Relaxed surfaces of Si (P63/mmc)

Miller indices refer to the conventional cell with roughly a = 3.8 Å, c = 12.6 Å. A slab's termination, or an adsorbate's site, needn't be the most stable one. Unless it was free, the lattice is the bulk crystal's, which may come from another functional.

A (11-24) slab (Si56), relaxed in r2SCAN:
56
Lattice="6.6529 0 0 0 14.7746 0 0 0 23.9801" pbc="T T F"
Si 6.43 5.771 6.908
Si 0.222 13.159 6.908
Si 3.147 3.481 6.951
Si 3.506 10.868 6.951
Si 5.369 3.721 7.459
Si 1.284 11.108 7.459
Si 4.66 6.92 7.742
Si 1.993 14.307 7.742
Si 2.26 1.785 8.417
Si 4.393 9.172 8.417
Si 3.169 5.316 8.48
Si 3.484 12.704 8.48
Si 0.035 2.438 8.904
Si 0.989 6.051 8.931
Si 6.618 9.825 8.904
Si 5.664 13.438 8.931
Si 5.567 0.739 10.089
Si 1.085 8.126 10.089
Si 6.623 4.397 10.241
Si 0.03 11.784 10.241
Si 3.339 1.421 10.494
Si 4.383 5.072 10.548
Si 3.314 8.808 10.494
Si 2.27 12.459 10.548
Si 4.415 7.131 11.71
Si 2.238 14.518 11.71
Si 3.308 3.387 11.812
Si 3.344 10.775 11.812
Si 0.018 0.403 12.168
Si 6.635 7.79 12.168
Si 1.088 4.046 12.27
Si 5.565 11.434 12.27
Si 1.056 6.105 13.432
Si 5.597 13.493 13.432
Si 6.64 2.37 13.486
Si 0.013 9.757 13.486
Si 3.297 6.78 13.74
Si 3.356 14.168 13.74
Si 4.412 3.051 13.891
Si 2.241 10.439 13.891
Si 4.315 5.127 15.049
Si 2.337 12.514 15.049
Si 3.292 1.352 15.076
Si 3.361 8.74 15.076
Si 6.495 5.861 15.5
Si 0.158 13.248 15.5
Si 1.066 2.006 15.563
Si 5.587 9.393 15.563
Si 1.334 4.258 16.238
Si 5.319 11.645 16.238
Si 4.61 0.069 16.521
Si 2.042 7.457 16.521
Si 0.179 0.309 17.029
Si 6.474 7.696 17.029
Si 3.104 5.406 17.072
Si 3.549 12.793 17.072

A (20-23) slab (Si112), relaxed in r2SCAN with the first 48 atoms held:
112
Lattice="7.6821 0 0 1.9205 27.142 0 0 0 24.1312" pbc="T T F"
Si 3.841 0.199 9.953
Si 7.682 0.199 9.953
Si 1.921 3.551 10.086
Si 5.762 3.551 10.086
Si 3.841 6.883 10.211
Si 7.682 6.883 10.211
Si 3.841 12.831 10.178
Si 7.682 12.831 10.178
Si 3.841 2.408 10.827
Si 7.682 2.408 10.827
Si 1.921 23.602 10.86
Si 5.762 23.602 10.86
Si 1.921 5.739 10.951
Si 5.762 5.739 10.951
Si 3.841 9.091 11.084
Si 7.682 9.091 11.084
Si 1.921 13.159 11.5
Si 5.762 13.159 11.5
Si 3.841 16.511 11.633
Si 7.682 16.511 11.633
Si 1.921 25.79 11.725
Si 5.762 25.79 11.725
Si 1.921 19.842 11.758
Si 5.762 19.842 11.758
Si 1.921 9.419 12.406
Si 5.762 9.419 12.406
Si 1.921 15.367 12.373
Si 5.762 15.367 12.373
Si 3.841 18.699 12.498
Si 7.682 18.699 12.498
Si 1.921 22.051 12.631
Si 5.762 22.051 12.631
Si 3.841 26.118 13.047
Si 7.682 26.118 13.047
Si 3.841 2.328 13.18
Si 7.682 2.328 13.18
Si 1.921 5.66 13.305
Si 5.762 5.66 13.305
Si 1.921 11.607 13.272
Si 5.762 11.607 13.272
Si 1.921 1.185 13.92
Si 5.762 1.185 13.92
Si 3.841 4.516 14.045
Si 7.682 4.516 14.045
Si 3.841 22.379 13.953
Si 7.682 22.379 13.953
Si 1.921 7.868 14.178
Si 5.762 7.868 14.178
Si 7.651 5.005 6.689
Si 5.83 8.498 6.854
Si 1.936 13.153 7.031
Si 4.99 1.741 7.168
Si 2.743 1.771 7.43
Si 1.856 8.46 7.534
Si 1.833 3.922 7.71
Si 5.799 3.894 7.721
Si 3.825 5.14 7.656
Si 5.779 13.072 7.705
Si 7.59 7.164 7.819
Si 3.944 7.436 7.79
Si 3.133 24.853 7.887
Si 5.766 10.624 8.04
Si 1.907 10.757 7.978
Si 5.777 17.627 8.207
Si 3.767 14.159 8.261
Si 7.789 14.157 8.256
Si 8.563 24.959 8.306
Si 7.647 20.983 8.524
Si 3.836 27.021 8.612
Si 7.669 27.125 8.586
Si 1.931 17.525 8.948
Si 3.877 20.925 9.108
Si 3.972 16.432 9.162
Si 7.571 16.423 9.168
Si 1.844 19.836 9.347
Si 3.825 10.666 9.356
Si 7.687 10.667 9.369
Si 5.845 19.719 9.353
Si 7.69 23.141 9.53
Si 3.823 23.24 9.534
Si 3.868 11.932 14.617
Si 7.674 12.048 14.605
Si 1.841 15.346 14.767
Si 5.84 15.485 14.798
Si 3.834 24.542 14.761
Si 7.694 24.545 14.776
Si 3.885 14.257 15.006
Si 3.957 18.771 14.967
Si 7.567 18.78 14.969
Si 1.922 17.663 15.182
Si 3.888 8.246 15.519
Si 7.648 8.089 15.558
Si 7.634 14.209 15.62
Si 6.723 10.24 15.788
Si 5.766 17.584 15.924
Si 3.749 21.046 15.87
Si 7.768 21.053 15.877
Si 5.753 24.587 16.091
Si 1.931 24.445 16.151
Si 5.643 0.633 16.342
Si 1.992 0.903 16.315
Si 3.759 4.152 16.427
Si 7.715 4.196 16.403
Si 4.474 10.406 16.417
Si 5.756 22.132 16.438
Si 5.755 2.934 16.47
Si 1.97 26.744 16.593
Si 4.666 6.304 16.65
Si 6.901 6.346 17.001
Si 1.923 22.054 17.1
Si 5.68 26.713 17.281
Si 1.878 3.072 17.431

A (0001) slab (Si8), relaxed in r2SCAN:
8
Lattice="3.841 0 0 -1.9205 3.3264 0 0 0 23.9657" pbc="T T F"
Si 1.921 1.109 7.009
Si 0 0 7.638
Si 0 0 10.019
Si 0 2.218 10.796
Si 0 2.218 13.17
Si 0 0 13.947
Si 0 0 16.328
Si 1.921 1.109 16.957

A (31-41) slab (Si96), relaxed in r2SCAN:
96
Lattice="13.192 0 0 -3.9143 13.2844 0 0 0 24.59" pbc="T T F"
Si 5.776 1.754 7.19
Si 10.765 3.91 7.268
Si -1.647 12.808 7.323
Si 6.291 5.415 7.475
Si 8.605 8.257 7.707
Si -0.181 3.52 7.781
Si 6.454 7.695 7.808
Si 0.583 13.212 7.791
Si 10.049 6.325 8.029
Si 1.603 1.778 8.052
Si 4.137 5.02 8.135
Si 3.817 2.734 8.231
Si 2.578 8.607 8.33
Si 7.389 12.082 8.381
Si 4.834 9.165 8.623
Si 5.286 11.421 8.572
Si -1.13 7.23 8.661
Si 7.623 1.735 8.907
Si 0.413 5.51 8.873
Si 8.835 10.297 8.909
Si 9.984 2.469 9.018
Si 2.558 6.406 9.092
Si -2.192 11.196 9.083
Si 1.543 12.058 9.552
Si 3.756 12.801 9.651
Si 11.457 0.672 9.798
Si 6.758 5.278 9.846
Si -0.877 9.275 9.785
Si 1.405 9.775 9.989
Si 0.546 1.3 10.127
Si 9.051 5.933 10.142
Si 4.337 2.394 10.497
Si 6.593 3.028 10.56
Si 10.336 4.068 10.777
Si 5.703 8.9 10.857
Si -2.084 12.725 10.861
Si 4.105 0.101 11.008
Si -0.608 4.836 10.965
Si 7.985 9.575 11.015
Si 3.27 5.968 11.303
Si 5.531 6.602 11.379
Si 9.29 7.726 11.645
Si 0.735 3.045 11.683
Si 4.587 12.461 11.839
Si 2.993 3.707 11.869
Si -1.67 8.412 11.908
Si 6.861 13.149 11.977
Si 2.109 9.507 12.232
Si 4.373 10.173 12.358
Si -0.379 6.531 12.613
Si 7.403 2.688 12.721
Si 8.152 11.267 12.683
Si 1.895 7.218 12.751
Si 9.661 3.35 12.907
Si -2.809 11.953 12.945
Si 0.951 13.077 13.211
Si 7.126 0.427 13.287
Si 11.004 1.559 13.625
Si 6.291 6.294 13.582
Si -1.503 10.105 13.575
Si 8.566 6.955 13.729
Si 0.779 10.78 13.733
Si 0.06 2.327 13.813
Si 3.803 3.367 14.03
Si 6.059 4.001 14.093
Si 1.345 0.462 14.448
Si 9.85 5.095 14.463
Si 5.077 9.905 14.601
Si 3.638 1.117 14.744
Si -1.061 5.723 14.792
Si 7.359 10.405 14.805
Si 2.725 6.878 14.939
Si 4.939 7.621 15.038
Si 8.674 8.484 15.507
Si 3.924 13.274 15.498
Si 0.412 3.926 15.572
Si 9.983 0.885 15.717
Si 2.773 4.66 15.683
Si -2.354 9.382 15.681
Si 7.612 12.449 15.929
Si 1.195 8.259 16.018
Si 1.648 10.515 15.967
Si -0.907 7.597 16.209
Si 3.904 11.072 16.26
Si 6.579 3.661 16.359
Si 6.259 1.375 16.455
Si 8.793 4.617 16.538
Si 0.347 0.07 16.561
Si 10.577 2.875 16.809
Si 5.899 6.467 16.799
Si 0.028 11.984 16.782
Si -2.123 11.422 16.883
Si 4.105 0.98 17.115
Si -0.369 2.485 17.322
Si 8.128 6.872 17.267
Si 4.62 4.642 17.4

A (10-19) slab (Si128), relaxed in r2SCAN with the first 50 atoms held:
128
Lattice="7.6821 0 0 1.9205 32.4893 0 0 0 23.9249" pbc="T T F"
Si 1.921 4.645 10.056
Si 5.762 4.645 10.056
Si 1.921 2.294 10.188
Si 5.762 2.294 10.188
Si 3.841 27.739 10.604
Si 7.682 27.739 10.604
Si 3.841 25.388 10.736
Si 7.682 25.388 10.736
Si 1.921 17.006 10.834
Si 5.762 17.006 10.834
Si 3.841 8.633 10.952
Si 7.682 8.633 10.952
Si 3.841 18.335 11.133
Si 7.682 18.335 11.133
Si 3.841 1.58 11.348
Si 7.682 1.58 11.348
Si 1.921 9.962 11.25
Si 5.762 9.962 11.25
Si 1.921 31.718 11.48
Si 5.762 31.718 11.48
Si 1.921 24.674 11.896
Si 5.762 24.674 11.896
Si 1.921 22.323 12.029
Si 5.762 22.323 12.029
Si 3.841 13.941 12.126
Si 7.682 13.941 12.126
Si 1.921 5.567 12.244
Si 5.762 5.567 12.244
Si 1.921 15.27 12.425
Si 5.762 15.27 12.425
Si 3.841 6.897 12.542
Si 7.682 6.897 12.542
Si 3.841 31.004 12.64
Si 7.682 31.004 12.64
Si 3.841 28.653 12.772
Si 7.682 28.653 12.772
Si 3.841 21.609 13.188
Si 7.682 21.609 13.188
Si 3.841 19.258 13.321
Si 7.682 19.258 13.321
Si 1.921 10.876 13.418
Si 5.762 10.876 13.418
Si 3.841 2.502 13.536
Si 7.682 2.502 13.536
Si 3.841 12.205 13.717
Si 7.682 12.205 13.717
Si 1.921 3.831 13.834
Si 5.762 3.831 13.834
Si 1.921 27.939 13.932
Si 5.762 27.939 13.932
Si 7.672 3.265 7.063
Si 3.835 3.292 7.159
Si 3.839 19.306 7.287
Si 7.675 19.291 7.302
Si 1.906 27.529 7.314
Si 5.748 27.537 7.279
Si 5.755 8.208 7.35
Si 1.177 10.619 7.649
Si 1.92 18.071 7.734
Si 1.903 2.067 7.767
Si 5.764 2.064 7.768
Si 5.753 18.067 7.764
Si 3.833 26.352 7.751
Si 7.659 26.352 7.768
Si 1.915 22.802 7.933
Si 3.833 14.521 8.04
Si 1.792 8.482 8.129
Si 6.6 10.211 8.092
Si 2.063 15.946 8.641
Si 3.676 24.214 8.559
Si 7.829 24.212 8.561
Si 3.836 32.379 8.599
Si 7.674 32.377 8.599
Si 7.536 7.383 8.682
Si 3.889 7.593 8.702
Si 5.604 15.943 8.653
Si 5.753 23.215 8.699
Si 7.677 5.005 8.779
Si 3.836 5.141 8.8
Si 7.675 14.942 8.858
Si 1.916 31.113 9.211
Si 5.756 31.101 9.226
Si 1.921 28.616 9.41
Si 5.759 28.601 9.4
Si 3.791 20.051 9.533
Si 7.724 20.054 9.542
Si 1.899 11.662 9.639
Si 5.722 11.709 9.654
Si 1.916 21.432 9.839
Si 3.791 13.054 9.88
Si 5.755 21.268 9.897
Si 7.669 12.953 10.005
Si 2.037 25.59 14.076
Si 5.692 25.588 14.087
Si 1.923 18.423 14.503
Si 5.78 18.365 14.489
Si 7.654 0.533 14.67
Si 5.584 15.945 14.725
Si 1.966 15.988 14.704
Si 7.709 24.642 14.744
Si 3.759 8.136 14.818
Si 7.701 8.145 14.84
Si 4.006 32.107 14.833
Si 7.459 32.106 14.835
Si 5.719 9.383 15.195
Si 1.886 9.527 15.279
Si 7.629 14.869 15.287
Si 3.817 1.096 15.433
Si 7.632 22.404 15.43
Si 3.962 22.745 15.361
Si 3.858 25.068 15.462
Si 3.833 5.997 15.639
Si 7.664 6.005 15.641
Si 3.791 29.989 15.703
Si 7.587 29.975 15.697
Si 1.907 4.781 15.987
Si 5.751 4.767 15.998
Si 3.562 12.817 16.006
Si 4.885 19.83 16.038
Si 2.076 21.566 15.957
Si 5.566 11.614 16.117
Si 7.708 12.649 16.071
Si 3.75 15.261 16.133
Si 1.862 28.801 16.148
Si 5.687 28.735 16.174
Si 2.615 19.449 16.525
Si 5.699 21.852 16.687
Si 1.859 11.372 16.977

A (10-18) slab (Si128), relaxed in r2SCAN with the first 48 atoms held:
128
Lattice="7.6821 0 0 0 29.4525 0 0 0 24.8877" pbc="T T F"
Si 0 18.974 10.416
Si 3.841 18.974 10.416
Si 0 9.272 10.661
Si 3.841 9.272 10.661
Si 1.921 10.613 10.901
Si 5.762 10.613 10.901
Si 1.921 25.339 10.901
Si 5.762 25.339 10.901
Si 1.921 22.997 11.136
Si 5.762 22.997 11.136
Si 0 2.244 11.366
Si 3.841 2.244 11.366
Si 0 14.627 11.601
Si 3.841 14.627 11.601
Si 0 29.353 11.601
Si 3.841 29.353 11.601
Si 1.921 15.968 11.841
Si 5.762 15.968 11.841
Si 1.921 6.267 12.086
Si 5.762 6.267 12.086
Si 0 7.608 12.326
Si 3.841 7.608 12.326
Si 0 22.334 12.326
Si 3.841 22.334 12.326
Si 0 19.991 12.562
Si 3.841 19.991 12.562
Si 1.921 28.69 12.792
Si 5.762 28.69 12.792
Si 1.921 11.621 13.027
Si 5.762 11.621 13.027
Si 1.921 26.348 13.027
Si 5.762 26.348 13.027
Si 0 12.962 13.267
Si 3.841 12.962 13.267
Si 0 3.261 13.512
Si 3.841 3.261 13.512
Si 1.921 4.602 13.752
Si 5.762 4.602 13.752
Si 1.921 19.328 13.752
Si 5.762 19.328 13.752
Si 1.921 16.986 13.987
Si 5.762 16.986 13.987
Si 0 25.685 14.217
Si 3.841 25.685 14.217
Si 0 8.616 14.452
Si 3.841 8.616 14.452
Si 0 23.342 14.452
Si 3.841 23.342 14.452
Si 3.855 3.742 7.061
Si 0.012 3.8 7.071
Si 5.771 8.596 7.116
Si 2.656 11.013 7.285
Si 3.827 25.049 7.608
Si 7.665 24.995 7.618
Si 1.921 2.569 7.715
Si 5.784 2.566 7.71
Si 4.917 10.636 7.74
Si 2.05 8.907 7.913
Si 5.77 16.845 7.92
Si 1.921 16.827 7.966
Si 1.921 23.853 8.088
Si 5.726 23.852 8.113
Si 3.858 15.625 8.412
Si 7.678 15.607 8.418
Si 3.833 20.252 8.433
Si 3.997 7.849 8.511
Si 7.635 8.06 8.515
Si 1.919 0.461 8.7
Si 5.777 0.456 8.688
Si 0.02 5.612 8.738
Si 3.871 5.474 8.755
Si 5.563 21.748 8.986
Si 2.106 21.758 8.988
Si 1.993 12.22 9.197
Si 5.755 12.257 9.196
Si 7.677 20.856 9.152
Si 0.046 13.52 9.405
Si 0.003 28.655 9.376
Si 3.849 28.676 9.373
Si 3.861 13.584 9.489
Si 0.002 26.172 9.676
Si 3.841 26.192 9.677
Si 1.93 5.115 10.018
Si 5.796 5.095 10.025
Si 1.917 2.739 10.161
Si 5.77 2.724 10.157
Si 1.929 17.648 10.185
Si 5.753 17.634 10.167
Si 5.782 9.944 14.599
Si 1.913 9.963 14.656
Si 1.911 0.211 14.95
Si 5.752 0.382 14.879
Si 0.041 1.605 15.169
Si 3.782 1.607 15.174
Si 3.853 16.198 15.207
Si 7.678 16.197 15.197
Si 0.031 13.787 15.529
Si 3.646 13.789 15.519
Si 1.924 22.569 15.641
Si 5.766 22.709 15.647
Si 1.832 20.216 15.92
Si 5.872 20.396 15.896
Si 1.82 5.951 15.962
Si 5.769 5.954 15.984
Si 5.752 27.9 16.105
Si 5.666 12.761 16.166
Si 3.782 7.204 16.299
Si 3.667 26.937 16.349
Si 7.627 7.363 16.37
Si 0.149 26.929 16.354
Si 3.915 19.397 16.594
Si 6.826 17.729 16.727
Si 5.735 3.843 16.86
Si 1.892 3.855 16.881
Si 5.738 10.537 16.916
Si 1.579 10.695 16.915
Si 1.908 28.391 16.927
Si 3.585 9.498 17.02
Si 1.829 13.143 16.977
Si 4.543 17.315 17.177
Si 3.812 2.638 17.291
Si 7.66 2.633 17.285
Si 7.65 19.771 17.33
Si 7.632 24.846 17.293
Si 3.841 24.855 17.288
Si 1.9 23.679 17.73
Si 5.735 23.634 17.844
Si 7.552 9.313 17.964

A (31-43) slab (Si96), relaxed in r2SCAN:
96
Lattice="13.192 0 0 2.7959 13.5639 0 0 0 24.1755" pbc="T T F"
Si 13.26 8.375 6.944
Si 10.879 13.243 7.181
Si 13.109 13.003 7.579
Si 3.895 0.982 7.832
Si 11.29 3.563 7.825
Si 1.816 7.077 7.784
Si 13.901 10.766 7.761
Si 5.152 11.494 7.763
Si 7.687 1.952 7.916
Si 9.077 3.852 7.946
Si 5.985 6.535 7.88
Si 2.056 2.318 8.033
Si 5.471 2.617 7.956
Si 2.434 4.739 8.222
Si 2.996 10.651 8.342
Si 11.412 1.343 8.613
Si 9.626 7.705 8.572
Si 4.778 4.705 8.682
Si 8.125 5.891 8.654
Si 11.94 7.374 8.743
Si 10.337 11.708 9.018
Si 6.45 9.988 9.066
Si 0.465 1.027 9.176
Si 3.121 8.457 9.158
Si 8.827 9.79 9.305
Si 12.088 5.091 9.486
Si 5.346 7.974 9.623
Si 12.51 10.957 9.698
Si 3.605 12.347 9.924
Si 4.366 0.195 10.019
Si 7.918 1.636 10.245
Si 1.123 4.677 10.178
Si 5.871 11.84 10.431
Si 12.668 8.756 10.515
Si 9.418 13.271 10.54
Si 10.191 1.138 10.627
Si 1.313 2.44 10.909
Si 4.897 3.9 10.961
Si 8.468 5.362 10.97
Si 1.727 8.319 11.057
Si 13.223 12.484 11.341
Si 3.608 1.974 11.365
Si 10.738 4.875 11.443
Si 7.154 3.47 11.473
Si 9.028 9.11 11.673
Si 1.94 6.128 11.84
Si 5.452 7.49 11.917
Si 15.46 12.029 11.901
Si 10.924 2.655 12.275
Si 7.74 7.194 12.258
Si 11.252 8.556 12.336
Si 4.164 5.574 12.503
Si 2.454 9.81 12.733
Si 6.038 11.214 12.703
Si 13.161 2.2 12.835
Si 9.584 12.71 12.81
Si 11.465 6.365 13.119
Si 4.724 9.323 13.205
Si 8.295 10.784 13.214
Si 11.879 12.245 13.267
Si 3.001 13.546 13.549
Si 3.774 1.413 13.636
Si 7.321 2.844 13.745
Si 13.716 5.928 13.661
Si 5.274 13.048 13.93
Si 12.069 10.007 13.997
Si 6.03 0.925 14.156
Si 9.587 2.337 14.251
Si 13.874 3.727 14.477
Si 7.846 6.71 14.552
Si 14.296 9.593 14.69
Si 4.365 4.894 14.87
Si 9.931 0.093 15
Si 10.071 6.227 15.018
Si 6.742 4.696 15.11
Si 2.855 2.976 15.158
Si 14.444 7.31 15.432
Si 5.067 8.793 15.521
Si 8.414 9.979 15.493
Si 3.566 6.979 15.604
Si 14.972 13.341 15.563
Si 10.196 4.033 15.834
Si 10.758 9.946 15.953
Si 11.135 12.366 16.143
Si 4.115 10.833 16.23
Si 7.721 12.067 16.219
Si 6.501 0.138 16.343
Si 7.207 8.149 16.296
Si 5.505 12.732 16.26
Si 8.04 3.19 16.413
Si 12.482 3.918 16.415
Si 11.376 7.607 16.392
Si 15.094 11.121 16.35
Si 13.275 1.681 16.596
Si 2.313 1.441 16.994
Si 13.124 6.31 17.232

A (20-21) slab (Si56), relaxed in r2SCAN with the first 20 atoms held:
56
Lattice="3.841 0 0 1.9205 25.4591 0 0 0 25.2982" pbc="T T F"
Si 1.921 9.837 10.468
Si 3.841 4.22 10.846
Si 3.841 6.553 11.154
Si 1.921 0.937 11.532
Si 3.841 10.477 11.671
Si 1.921 3.291 11.842
Si 1.921 19.995 11.807
Si 3.841 12.809 11.978
Si 1.921 22.349 12.117
Si 3.841 16.733 12.495
Si 3.841 19.065 12.803
Si 1.921 13.449 13.181
Si 3.841 22.989 13.32
Si 3.841 7.048 13.456
Si 1.921 15.803 13.491
Si 3.841 25.322 13.627
Si 3.841 9.402 13.766
Si 1.921 3.786 14.144
Si 1.921 6.119 14.452
Si 3.841 0.502 14.83
Si 3.841 10.19 7.234
Si 1.921 4.41 7.474
Si 3.841 7.971 7.455
Si 3.841 25.324 7.581
Si 1.92 6.735 7.855
Si 3.841 1.102 8.211
Si 1.92 10.91 8.35
Si 3.841 3.527 8.488
Si 3.841 20.751 8.575
Si 1.92 13.208 8.847
Si 3.841 23.117 8.783
Si 1.92 17.281 9.138
Si 1.92 19.667 9.385
Si 3.841 14 9.874
Si 3.841 16.368 10.133
Si 1.921 23.462 10.081
Si 1.921 7.478 10.156
Si 3.841 0.293 10.409
Si 1.921 10.046 14.889
Si 3.841 2.861 15.142
Si 1.921 12.337 15.217
Si 3.841 19.431 15.166
Si 3.841 21.798 15.424
Si 1.921 16.131 15.913
Si 1.921 18.518 16.16
Si 3.841 12.681 16.515
Si 1.921 22.59 16.451
Si 3.841 15.047 16.723
Si 1.921 6.812 16.81
Si 1.921 24.888 16.948
Si 1.921 9.237 17.087
Si 3.841 3.604 17.443
Si 3.841 10.474 17.717
Si 1.921 2.368 17.843
Si 3.841 5.929 17.824
Si 1.921 0.149 18.064

A (10-18) slab (Si128), relaxed in r2SCAN with the first 48 atoms held:
128
Lattice="7.6821 0 0 0 29.4525 0 0 0 24.8779" pbc="T T F"
Si 1.921 17.271 10.416
Si 5.762 17.271 10.416
Si 1.921 0.202 10.651
Si 5.762 0.202 10.651
Si 1.921 14.929 10.651
Si 5.762 14.929 10.651
Si 0 1.543 10.891
Si 3.841 1.543 10.891
Si 0 21.295 11.136
Si 3.841 21.295 11.136
Si 1.921 7.909 11.376
Si 5.762 7.909 11.376
Si 1.921 22.636 11.376
Si 5.762 22.636 11.376
Si 1.921 5.567 11.611
Si 5.762 5.567 11.611
Si 0 14.266 11.841
Si 3.841 14.266 11.841
Si 0 11.923 12.077
Si 3.841 11.923 12.077
Si 0 26.649 12.077
Si 3.841 26.649 12.077
Si 1.921 27.99 12.316
Si 5.762 27.99 12.316
Si 1.921 18.289 12.562
Si 5.762 18.289 12.562
Si 0 4.904 12.801
Si 3.841 4.904 12.801
Si 0 19.63 12.801
Si 3.841 19.63 12.801
Si 0 2.561 13.037
Si 3.841 2.561 13.037
Si 1.921 11.26 13.267
Si 5.762 11.26 13.267
Si 1.921 8.918 13.502
Si 5.762 8.918 13.502
Si 1.921 23.644 13.502
Si 5.762 23.644 13.502
Si 0 24.985 13.742
Si 3.841 24.985 13.742
Si 0 15.283 13.987
Si 3.841 15.283 13.987
Si 1.921 1.898 14.227
Si 5.762 1.898 14.227
Si 1.921 16.624 14.227
Si 5.762 16.624 14.227
Si 1.921 29.008 14.462
Si 5.762 29.008 14.462
Si 3.795 2.312 6.979
Si 7.638 2.332 6.954
Si 3.886 14.484 7.145
Si 7.002 16.929 7.119
Si 1.862 1.122 7.504
Si 5.713 1.135 7.521
Si 1.908 20.787 7.484
Si 6.475 23.304 7.615
Si 4.734 16.517 7.705
Si 0.252 7.734 7.937
Si 4.101 7.747 7.913
Si 7.492 14.848 7.876
Si 7.676 27.038 7.971
Si 1.04 22.812 8.131
Si 5.889 21.211 8.271
Si 2.205 6.547 8.447
Si 6.032 6.542 8.44
Si 5.705 11.346 8.49
Si 5.623 13.678 8.543
Si 1.944 14.04 8.451
Si 1.751 28.503 8.523
Si 5.906 28.501 8.513
Si 3.832 27.526 8.758
Si 3.787 20.386 8.917
Si 0.143 20.183 8.973
Si 0.084 3.175 9.17
Si 3.924 3.18 9.183
Si 1.854 11.831 9.234
Si 7.669 17.86 9.204
Si 3.838 18.028 9.215
Si 2.012 4.49 9.488
Si 5.855 4.487 9.485
Si 1.848 24.323 9.724
Si 5.857 24.273 9.692
Si 3.881 10.921 9.921
Si 7.518 10.924 9.931
Si 3.87 25.523 9.907
Si 7.679 25.741 9.937
Si 3.82 8.566 10.149
Si 0.008 8.579 10.162
Si 7.674 8.247 14.715
Si 3.862 8.26 14.727
Si 0.164 5.901 14.947
Si 0.002 20.539 14.941
Si 3.8 5.905 14.957
Si 3.812 20.757 14.971
Si 1.824 22.007 15.186
Si 5.833 21.957 15.154
Si 1.831 12.342 15.392
Si 5.674 12.339 15.389
Si 5.827 4.995 15.642
Si 3.762 13.648 15.695
Si 7.602 13.653 15.708
Si 3.844 28.252 15.663
Si 0.013 28.42 15.674
Si 7.538 26.096 15.905
Si 3.895 25.894 15.961
Si 3.849 18.754 16.12
Si 2.059 3.149 16.335
Si 5.737 2.786 16.427
Si 1.976 5.481 16.388
Si 1.662 10.288 16.437
Si 5.488 10.283 16.431
Si 1.775 17.779 16.365
Si 5.93 17.777 16.354
Si 1.793 25.068 16.606
Si 6.642 23.467 16.747
Si 7.441 9.096 16.938
Si 0.005 19.242 16.906
Si 0.19 1.979 17.002
Si 3.591 9.083 16.962
Si 2.948 0.311 17.173
Si 1.207 22.975 17.264
Si 1.963 15.694 17.357
Si 5.815 15.707 17.375
Si 5.774 25.492 17.394
Si 3.796 2.343 17.734
Si 0.68 29.35 17.759
Si 0.038 14.496 17.924
Si 3.882 14.516 17.9

A (10-18) slab (Si128), relaxed in r2SCAN with the first 48 atoms held:
128
Lattice="7.6821 0 0 0 29.4525 0 0 0 24.8779" pbc="T T F"
Si 1.921 17.271 10.416
Si 5.762 17.271 10.416
Si 1.921 0.202 10.651
Si 5.762 0.202 10.651
Si 1.921 14.929 10.651
Si 5.762 14.929 10.651
Si 0 1.543 10.891
Si 3.841 1.543 10.891
Si 0 21.295 11.136
Si 3.841 21.295 11.136
Si 1.921 7.909 11.376
Si 5.762 7.909 11.376
Si 1.921 22.636 11.376
Si 5.762 22.636 11.376
Si 1.921 5.567 11.611
Si 5.762 5.567 11.611
Si 0 14.266 11.841
Si 3.841 14.266 11.841
Si 0 11.923 12.077
Si 3.841 11.923 12.077
Si 0 26.649 12.077
Si 3.841 26.649 12.077
Si 1.921 27.99 12.316
Si 5.762 27.99 12.316
Si 1.921 18.289 12.562
Si 5.762 18.289 12.562
Si 0 4.904 12.801
Si 3.841 4.904 12.801
Si 0 19.63 12.801
Si 3.841 19.63 12.801
Si 0 2.561 13.037
Si 3.841 2.561 13.037
Si 1.921 11.26 13.267
Si 5.762 11.26 13.267
Si 1.921 8.918 13.502
Si 5.762 8.918 13.502
Si 1.921 23.644 13.502
Si 5.762 23.644 13.502
Si 0 24.985 13.742
Si 3.841 24.985 13.742
Si 0 15.283 13.987
Si 3.841 15.283 13.987
Si 1.921 1.898 14.227
Si 5.762 1.898 14.227
Si 1.921 16.624 14.227
Si 5.762 16.624 14.227
Si 1.921 29.008 14.462
Si 5.762 29.008 14.462
Si -0.001 2.326 6.96
Si 3.835 2.292 6.989
Si 3.899 14.492 7.137
Si 7.008 16.939 7.116
Si 1.906 1.107 7.515
Si 5.767 1.117 7.517
Si 1.905 20.787 7.481
Si 6.475 23.308 7.616
Si 4.742 16.526 7.7
Si 0.091 7.724 7.934
Si 3.939 7.723 7.928
Si 7.508 14.858 7.869
Si 0.004 27.029 7.972
Si 1.041 22.813 8.13
Si 5.885 21.212 8.265
Si 2.023 6.519 8.422
Si 5.863 6.517 8.422
Si 1.96 14.047 8.445
Si 5.725 11.362 8.514
Si 5.636 13.693 8.537
Si 1.764 28.49 8.524
Si 5.92 28.49 8.514
Si 3.845 27.511 8.744
Si 3.784 20.388 8.914
Si 0.14 20.188 8.972
Si 0.027 3.17 9.175
Si 3.87 3.176 9.185
Si 1.875 11.84 9.229
Si 7.67 17.864 9.205
Si 3.838 18.03 9.215
Si 1.95 4.474 9.488
Si 5.795 4.475 9.486
Si 1.853 24.321 9.724
Si 5.86 24.273 9.696
Si 3.896 10.923 9.925
Si 7.547 10.925 9.934
Si 3.875 25.522 9.911
Si 0.002 25.737 9.939
Si 0.011 8.581 10.165
Si 3.822 8.576 10.161
Si 7.672 8.246 14.713
Si 3.86 8.252 14.717
Si 0.135 5.902 14.944
Si 7.68 20.542 14.939
Si 3.786 5.905 14.952
Si 3.808 20.757 14.967
Si 1.822 22.006 15.182
Si 5.83 21.959 15.154
Si 1.886 12.351 15.392
Si 5.732 12.353 15.39
Si 5.807 4.988 15.649
Si 3.812 13.651 15.693
Si 7.654 13.656 15.703
Si 3.844 28.248 15.663
Si 0.012 28.414 15.672
Si 7.54 26.09 15.906
Si 3.897 25.891 15.964
Si 3.838 18.768 16.133
Si 2.047 3.136 16.34
Si 5.723 2.781 16.433
Si 1.957 5.467 16.364
Si 1.762 17.789 16.364
Si 5.918 17.79 16.354
Si 1.819 10.31 16.457
Si 5.658 10.308 16.457
Si 1.796 25.064 16.612
Si 6.64 23.466 16.75
Si 7.591 9.103 16.945
Si 7.678 19.251 16.905
Si 0.176 1.969 17.008
Si 3.743 9.104 16.951
Si 2.943 0.303 17.175
Si 1.205 22.969 17.262
Si 1.916 15.71 17.361
Si 5.777 15.72 17.363
Si 5.775 25.492 17.398
Si 3.784 2.337 17.741
Si 0.676 29.34 17.76
Si 0.001 14.501 17.917
Si 3.847 14.535 17.889
